Relaxed structures from a DFT study of the 180° domain wall on (11-20) in wurtzite BeO

They can include metastable forms and reference structures, such as a clean host or a free molecule. Learned potentials proposed many of the starting structures, and made any amorphous part.

The unit cell (BeO), relaxed in r2SCAN+rVV10:
{"group": "P6_3mc", "cell": {"a": 2.741, "c": 4.333}, "sites": [["Be", "2b", "1/3", "2/3", 0.06], ["O", "2b", "1/3", "2/3", 0.44]]}

The unit cell (BeO), relaxed in LDA:
{"group": "P6_3mc", "cell": {"a": 2.718, "c": 4.295}, "sites": [["Be", "2b", "1/3", "2/3", 0.0597], ["O", "2b", "1/3", "2/3", 0.4403]]}

The unit cell (BeO), relaxed in HSE06:
{"group": "P6_3mc", "cell": {"a": 2.738, "c": 4.325}, "sites": [["Be", "2b", "1/3", "2/3", 0.0599], ["O", "2b", "1/3", "2/3", 0.4401]]}

The unit cell (BeO), relaxed in r2SCAN:
{"group": "P6_3mc", "cell": {"a": 2.745, "c": 4.339}, "sites": [["Be", "2b", "1/3", "2/3", 0.06], ["O", "2b", "1/3", "2/3", 0.44]]}

The unit cell (BeO), relaxed in PBEsol:
{"group": "P6_3mc", "cell": {"a": 2.746, "c": 4.337}, "sites": [["Be", "2b", "1/3", "2/3", 0.0597], ["O", "2b", "1/3", "2/3", 0.4403]]}
